Relaxed crystal structures

GeSb2Se7 (R-3m), relaxed in r2SCAN+rVV10:
{"group": "R-3m", "cell": {"a": 3.858, "c": 55.741}, "sites": [["Ge", "3a", 0, 0, 0], ["Sb", "6c", 0, 0, 0.1022], ["Se", "3b", 0, 0, 0.5], ["Se", "6c", 0, 0, 0.1993], ["Se", "6c", 0, 0, 0.3076], ["Se", "6c", 0, 0, 0.4058]]}

GeSb2Se7 (P-1), relaxed in r2SCAN+rVV10:
{"group": "P-1", "cell": {"a": 5.861, "b": 6.001, "c": 17.044, "alpha": 93.96, "beta": 90.7, "gamma": 83.95}, "sites": [["Sb", "2i", 0.3898, -0.0392, 0.1379], ["Sb", "2i", 0.815, 0.4003, 0.0919], ["Se", "2i", 0.7781, 0.9723, 0.0628], ["Se", "2i", 0.3792, 0.5253, 0.1095], ["Se", "2i", 0.5654, -0.1073, 0.2746], ["Se", "2i", 0.964, 0.3934, 0.2356], ["Ge", "2i", 0.7247, 0.2224, 0.3208], ["Se", "2i", 1.0216, 0.0092, 0.3893], ["Se", "2i", 0.4247, 0.4776, 0.382], ["Se", "2i", 0.249, 0.2464, 0.4646]]}

GeSb2Se7 (P-1), relaxed in r2SCAN+rVV10:
{"group": "P-1", "cell": {"a": 7.774, "b": 6.997, "c": 21.48, "alpha": 94.88, "beta": 89.27, "gamma": 90.38}, "sites": [["Se", "2i", 0.1209, 0.2521, 0.0061], ["Se", "2i", 0.6252, 0.2506, -0.0037], ["Sb", "2i", 0.123, 0.5898, 0.0868], ["Sb", "2i", 0.6195, 0.6043, 0.0873], ["Sb", "2i", 0.3682, 0.0951, 0.09], ["Sb", "2i", 0.8721, 0.1064, 0.0977], ["Se", "2i", 0.1193, 0.9634, 0.1659], ["Se", "2i", 0.6118, 0.9384, 0.1652], ["Se", "2i", 0.373, 0.4545, 0.1597], ["Se", "2i", 0.8692, 0.4452, 0.1656], ["Ge", "2i", 1.0393, 0.8147, 0.3732], ["Ge", "2i", 0.5413, 0.315, 0.3742], ["Se", "2i", 0.7783, 0.8841, 0.321], ["Se", "2i", 0.259, 0.6996, 0.2988], ["Se", "2i", 0.2731, 0.3833, 0.3262], ["Se", "2i", 0.7728, 0.2087, 0.3029], ["Se", "2i", 0.1603, 0.0649, 0.4455], ["Se", "2i", 0.9533, 0.532, 0.4226], ["Se", "2i", 0.6581, 0.5686, 0.4462], ["Se", "2i", 0.4543, 0.0257, 0.4198]]}

GeSb2Se7 (P1), relaxed in r2SCAN+rVV10:
{"group": "P1", "cell": {"a": 3.872, "b": 10.648, "c": 20.355, "alpha": 91.13, "beta": 86.23, "gamma": 81.23}, "sites": [["Se", "1a", 0, 0, 0], ["Se", "1a", 0.3259, 0.338, -0.001], ["Se", "1a", 0.6773, 0.6677, -0.0004], ["Sb", "1a", 0.8477, 0.2246, 0.0927], ["Sb", "1a", 0.1856, 0.5568, 0.092], ["Sb", "1a", 0.5111, 0.8906, 0.0958], ["Se", "1a", 0.0349, 0.783, 0.1728], ["Se", "1a", 0.3605, 0.1175, 0.1708], ["Se", "1a", 0.7198, 0.4467, 0.1695], ["Sb", "1a", 0.1545, 0.7807, 0.9058], ["Sb", "1a", 0.4855, 0.1116, 0.9071], ["Sb", "1a", 0.8211, 0.4484, 0.9033], ["Se", "1a", 0.9618, 0.2179, 0.829], ["Se", "1a", 0.2908, 0.5577, 0.826], ["Se", "1a", 0.6375, 0.8893, 0.8289], ["Se", "1a", 0.4314, 0.3278, 0.3184], ["Se", "1a", 0.511, 0.6619, 0.3158], ["Se", "1a", 0.6022, 0.9872, 0.3233], ["Ge", "1a", -0.0852, 0.3289, 0.3907], ["Ge", "1a", -0.0129, 0.663, 0.3883], ["Ge", "1a", 0.0647, 0.9915, 0.3957], ["Se", "1a", -0.046, 0.1686, 0.4701], ["Se", "1a", -0.1003, 0.5041, 0.4646], ["Se", "1a", 0.0124, 0.8247, 0.4692], ["Se", "1a", 0.3528, -0.0181, 0.6033], ["Se", "1a", 0.6388, 0.139, 0.6556], ["Se", "1a", 0.2454, 0.3293, 0.6906], ["Se", "1a", 0.3716, 0.4717, 0.6059], ["Se", "1a", 0.6696, 0.6385, 0.6455], ["Se", "1a", 0.2341, 0.824, 0.6786]]}

GeSb2Se7 (P1), relaxed in r2SCAN+rVV10:
{"group": "P1", "cell": {"a": 6.938, "b": 16.318, "c": 20.514, "alpha": 90.66, "beta": 86.72, "gamma": 90.55}, "sites": [["Se", "1a", 0, 0, 0], ["Se", "1a", 0.0017, 0.2479, -0.0035], ["Se", "1a", 0.0064, 0.5009, -0.0034], ["Se", "1a", -0.0026, 0.7484, -0.0022], ["Se", "1a", 0.5035, 0.1244, -0.0022], ["Se", "1a", 0.5007, 0.3711, 0.0024], ["Se", "1a", 0.5024, 0.6263, -0.004], ["Se", "1a", 0.506, 0.8715, -0.006], ["Sb", "1a", 0.318, -0.0013, 0.0935], ["Sb", "1a", 0.3323, 0.2505, 0.0882], ["Sb", "1a", 0.3265, 0.4986, 0.0904], ["Sb", "1a", 0.3218, 0.7494, 0.0879], ["Sb", "1a", 0.8291, 0.1213, 0.0882], ["Sb", "1a", 0.8174, 0.3752, 0.0928], ["Sb", "1a", 0.8251, 0.6255, 0.0867], ["Sb", "1a", 0.8228, 0.8738, 0.089], ["Se", "1a", 0.6465, -0.0006, 0.1652], ["Se", "1a", 0.6448, 0.2538, 0.165], ["Se", "1a", 0.644, 0.4998, 0.1663], ["Se", "1a", 0.6422, 0.7498, 0.1626], ["Se", "1a", 0.1453, 0.1187, 0.1654], ["Se", "1a", 0.1525, 0.3767, 0.1645], ["Se", "1a", 0.1452, 0.6276, 0.1622], ["Se", "1a", 0.1412, 0.8745, 0.166], ["Sb", "1a", 0.682, -0.0032, 0.905], ["Sb", "1a", 0.6791, 0.2462, 0.9082], ["Sb", "1a", 0.6844, 0.4988, 0.9056], ["Sb", "1a", 0.6729, 0.7506, 0.9072], ["Sb", "1a", 0.1776, 0.1243, 0.9081], ["Sb", "1a", 0.1771, 0.3726, 0.9039], ["Sb", "1a", 0.1755, 0.6217, 0.9076], ["Sb", "1a", 0.1844, 0.8734, 0.9001], ["Se", "1a", 0.3627, -0.0035, 0.8294], ["Se", "1a", 0.3521, 0.2465, 0.8314], ["Se", "1a", 0.3628, 0.4995, 0.8325], ["Se", "1a", 0.3562, 0.7503, 0.8286], ["Se", "1a", 0.8579, 0.1236, 0.8326], ["Se", "1a", 0.8629, 0.3729, 0.8301], ["Se", "1a", 0.8551, 0.6158, 0.832], ["Se", "1a", 0.8624, 0.8752, 0.8281], ["Ge", "1a", 0.459, 0.2182, 0.3905], ["Ge", "1a", 0.5892, 0.6776, 0.3819], ["Ge", "1a", 0.1298, 0.3707, 0.3506], ["Ge", "1a", 1.0853, 0.7203, 0.3882], ["Ge", "1a", 0.9073, 0.5194, 0.4077], ["Ge", "1a", 0.6282, 1.0185, 0.3595], ["Ge", "1a", 0.9615, 0.1721, 0.3885], ["Ge", "1a", 0.4217, 0.8719, 0.4243], ["Se", "1a", 0.4696, 0.1231, 0.3035], ["Se", "1a", 0.0544, 0.6225, 0.4713], ["Se", "1a", -0.0326, 0.037, 0.3467], ["Se", "1a", 0.5687, 0.5384, 0.4098], ["Se", "1a", 0.1932, 0.1994, 0.4657], ["Se", "1a", 0.8569, 0.7027, 0.3088], ["Se", "1a", -0.0189, 0.2588, 0.2971], ["Se", "1a", 0.5876, 0.7641, 0.4749], ["Se", "1a", 0.6993, 0.1964, 0.4644], ["Se", "1a", 0.5322, 0.8926, 0.3135], ["Se", "1a", 0.9793, 0.3941, 0.4559], ["Se", "1a", 0.3458, 0.703, 0.3103], ["Se", "1a", 0.4691, 0.3508, 0.3454], ["Se", "1a", 0.0836, 0.8508, 0.439], ["Se", "1a", 0.0554, 0.4961, 0.3016], ["Se", "1a", 0.5084, 0.9999, 0.4695], ["Se", "1a", 0.8996, 0.0212, 0.5997], ["Se", "1a", 0.1029, 0.0447, 0.6878], ["Se", "1a", 0.422, 0.0601, 0.644], ["Se", "1a", 0.4726, 0.2013, 0.6227], ["Se", "1a", 0.6817, 0.2432, 0.7035], ["Se", "1a", 0.0019, 0.2386, 0.6561], ["Se", "1a", 0.0787, 0.3695, 0.6118], ["Se", "1a", 0.2646, 0.4354, 0.6897], ["Se", "1a", 0.5923, 0.4304, 0.6501], ["Se", "1a", 0.6583, 0.5455, 0.5834], ["Se", "1a", 0.7248, 0.6608, 0.6494], ["Se", "1a", 0.0437, 0.6516, 0.6835], ["Se", "1a", 0.2547, 0.7135, 0.6044], ["Se", "1a", 0.2906, 0.8504, 0.6411], ["Se", "1a", 0.5914, 0.8604, 0.6895], ["Se", "1a", 0.8299, 0.8803, 0.6037]]}

GeSb2Se7 (P-1), relaxed in r2SCAN+rVV10:
{"group": "P-1", "cell": {"a": 6.626, "b": 3.891, "c": 21.037, "alpha": 87.98, "beta": 93.62, "gamma": 88.86}, "sites": [["Sb", "2i", 0.087, 0.2238, 0.0794], ["Se", "2i", 0.7611, 0.2574, 0.0045], ["Se", "2i", 0.898, 0.7137, 0.1577], ["Se", "2i", 0.5554, 0.8911, 0.1336], ["Ge", "2i", 0.4674, 0.8166, 0.2409], ["Se", "2i", 0.2547, 0.3158, 0.2604], ["Se", "2i", 0.7705, 0.779, 0.3063], ["Se", "2i", 0.5814, 0.7821, 0.3992], ["Sb", "2i", 0.7471, 0.2618, 0.4868], ["Se", "2i", 0.0737, 0.2619, 0.427]]}

GeSb2Se7 (P-1), relaxed in r2SCAN+rVV10:
{"group": "P-1", "cell": {"a": 6.968, "b": 8.063, "c": 14.088, "alpha": 81.54, "beta": 102.01, "gamma": 54.96}, "sites": [["Sb", "2i", 0.2544, 0.9699, 0.1264], ["Sb", "2i", 0.2613, 0.47, 0.0999], ["Se", "2i", 0.7734, 0.2293, 0.0393], ["Se", "2i", 0.7748, 0.7235, 0.0391], ["Se", "2i", 0.2436, 0.1848, 0.2634], ["Se", "2i", 0.2313, 0.6977, 0.2594], ["Se", "2i", 0.8523, 0.3766, 0.2858], ["Se", "2i", 0.8458, 0.8806, 0.2875], ["Ge", "2i", 0.9186, 0.0699, 0.3858], ["Se", "2i", 0.3318, 0.8301, 0.5105]]}

GeSb2Se7 (P-1), relaxed in r2SCAN+rVV10:
{"group": "P-1", "cell": {"a": 7.035, "b": 7.976, "c": 21.47, "alpha": 84.99, "beta": 95.21, "gamma": 90.63}, "sites": [["Se", "2i", 0.2479, 0.1246, 0.0015], ["Se", "2i", 0.2434, 0.6263, -0.002], ["Sb", "2i", 0.6054, 0.1047, 0.0901], ["Sb", "2i", 0.6072, 0.5997, 0.0923], ["Sb", "2i", 0.0975, 0.3523, 0.0864], ["Sb", "2i", 0.1043, 0.8567, 0.0861], ["Se", "2i", 0.957, 0.0866, 0.1608], ["Se", "2i", 0.9485, 0.5837, 0.1608], ["Se", "2i", 0.4646, 0.3329, 0.1627], ["Se", "2i", 0.4562, 0.8369, 0.161], ["Ge", "2i", 0.1801, 0.8378, 0.398], ["Ge", "2i", 0.667, 0.7592, 0.3849], ["Se", "2i", 0.9457, 0.6868, 0.4508], ["Se", "2i", 0.446, 0.7195, 0.4609], ["Se", "2i", 0.1625, 0.7839, 0.2907], ["Se", "2i", 0.1535, 0.137, 0.3901], ["Se", "2i", 0.627, 0.5727, 0.303], ["Se", "2i", 0.6571, 1.0407, 0.3364], ["Se", "2i", 0.8425, 0.1537, 0.4198], ["Se", "2i", 0.3004, 0.5157, 0.3075]]}

GeSb2Se7 (P-1), relaxed in r2SCAN+rVV10:
{"group": "P-1", "cell": {"a": 7.04, "b": 8.005, "c": 41.772, "alpha": 88.19, "beta": 86.51, "gamma": 90.75}, "sites": [["Se", "2i", 0.9071, 0.1183, 0.0337], ["Se", "2i", 0.9004, 0.6189, 0.034], ["Se", "2i", 0.4027, 0.3681, 0.0337], ["Se", "2i", 0.4019, 0.8691, 0.0337], ["Sb", "2i", 0.2217, 0.1123, 0.0697], ["Sb", "2i", 0.2215, 0.6121, 0.0712], ["Sb", "2i", 0.7214, 0.3631, 0.0715], ["Sb", "2i", 0.7236, 0.8607, 0.0709], ["Se", "2i", 0.0347, 0.353, 0.1161], ["Se", "2i", 0.0351, 0.8507, 0.1158], ["Se", "2i", 0.5388, 0.103, 0.1167], ["Se", "2i", 0.536, 0.6015, 0.1151], ["Sb", "2i", 0.3515, 0.3409, 0.161], ["Sb", "2i", 0.3503, 0.8452, 0.1617], ["Sb", "2i", 0.8462, 0.0927, 0.1611], ["Sb", "2i", 0.8533, 0.5945, 0.1604], ["Se", "2i", 0.6681, 0.333, 0.1977], ["Se", "2i", 0.6673, 0.8368, 0.1984], ["Se", "2i", 0.1742, 0.0841, 0.1985], ["Se", "2i", 0.1674, 0.5883, 0.1975], ["Ge", "2i", 0.7924, 0.6341, 0.3186], ["Ge", "2i", 0.2892, 0.5678, 0.313], ["Se", "2i", 0.5288, 0.5165, 0.3489], ["Se", "2i", 0.0288, 0.5262, 0.3507], ["Se", "2i", 0.8173, 0.5483, 0.2646], ["Se", "2i", 0.7862, 0.9305, 0.3109], ["Se", "2i", 0.2956, 0.3742, 0.2704], ["Se", "2i", 0.3019, 0.8418, 0.2882], ["Se", "2i", 0.4679, -0.0305, 0.3284], ["Se", "2i", 0.9727, 0.2956, 0.274], ["Ge", "2i", 0.4231, 0.0552, 0.4229], ["Ge", "2i", 0.9247, 0.106, 0.4268], ["Se", "2i", 0.6866, 0.1606, 0.391], ["Se", "2i", 0.1885, 0.1662, 0.3908], ["Se", "2i", 0.4007, 0.1532, 0.4766], ["Se", "2i", 0.4214, 0.7573, 0.4301], ["Se", "2i", 0.906, 0.2867, 0.4717], ["Se", "2i", 0.9176, 0.8249, 0.4485], ["Se", "2i", 0.7325, 0.7093, 0.4095], ["Se", "2i", 0.2193, 0.3912, 0.4668]]}

SbSe2 (C2/m), relaxed in r2SCAN+rVV10:
{"group": "C2/m", "cell": {"a": 14.494, "b": 4.066, "c": 5.81, "beta": 110.47}, "sites": [["Sb", "4i", 0.3588, 0, 0.2419], ["Se", "4i", 0.2817, 0, 0.768], ["Se", "4i", -0.0042, 0, 0.2001]]}

GeSb2Se5 (P21/c), relaxed in r2SCAN+rVV10:
{"group": "P2_1/c", "cell": {"a": 16.051, "b": 16.298, "c": 6.985, "beta": 98.24}, "sites": [["Ge", "4e", 0.0005, 0.2278, 0.0698], ["Ge", "4e", 0.0417, 0.0734, 0.4156], ["Sb", "4e", 0.378, 0.0626, 0.877], ["Sb", "4e", 0.3815, 0.5612, 0.8743], ["Sb", "4e", 0.3837, 0.1865, 0.3659], ["Sb", "4e", 0.3838, 0.6885, 0.3821], ["Se", "4e", 0.0567, 0.0938, 0.0864], ["Se", "4e", 0.0966, 0.7494, 0.7116], ["Se", "4e", 0.0998, 0.5535, 0.0291], ["Se", "4e", 0.1139, 0.1795, 0.607], ["Se", "4e", 0.2843, 0.1823, 0.0049], ["Se", "4e", 0.2838, 0.5644, 0.5148], ["Se", "4e", 0.2848, 0.0593, 0.5046], ["Se", "4e", 0.2883, 0.6903, 0.0168], ["Se", "4e", 0.4945, 0.0637, 0.2495], ["Se", "4e", 0.4965, 0.1886, 0.7462]]}

GeSb2Se7 (P21/c), relaxed in r2SCAN+rVV10:
{"group": "P2_1/c", "cell": {"a": 15.614, "b": 6.713, "c": 11.743, "beta": 111.36}, "sites": [["Ge", "4e", 0.2319, 0.1475, 0.3678], ["Sb", "4e", 0.0733, 0.2238, 0.0253], ["Sb", "4e", 0.4002, 0.2278, 0.16], ["Se", "4e", 0.0301, 0.0819, 0.6906], ["Se", "4e", 0.1791, 0.015, 0.8383], ["Se", "4e", 0.1836, 0.5091, 0.0169], ["Se", "4e", 0.1865, 0.5228, 0.6799], ["Se", "4e", 0.3936, 0.1372, 0.4471], ["Se", "4e", 0.3944, 0.6249, 0.5606], ["Se", "4e", 0.4198, 0.6984, 0.2438]]}
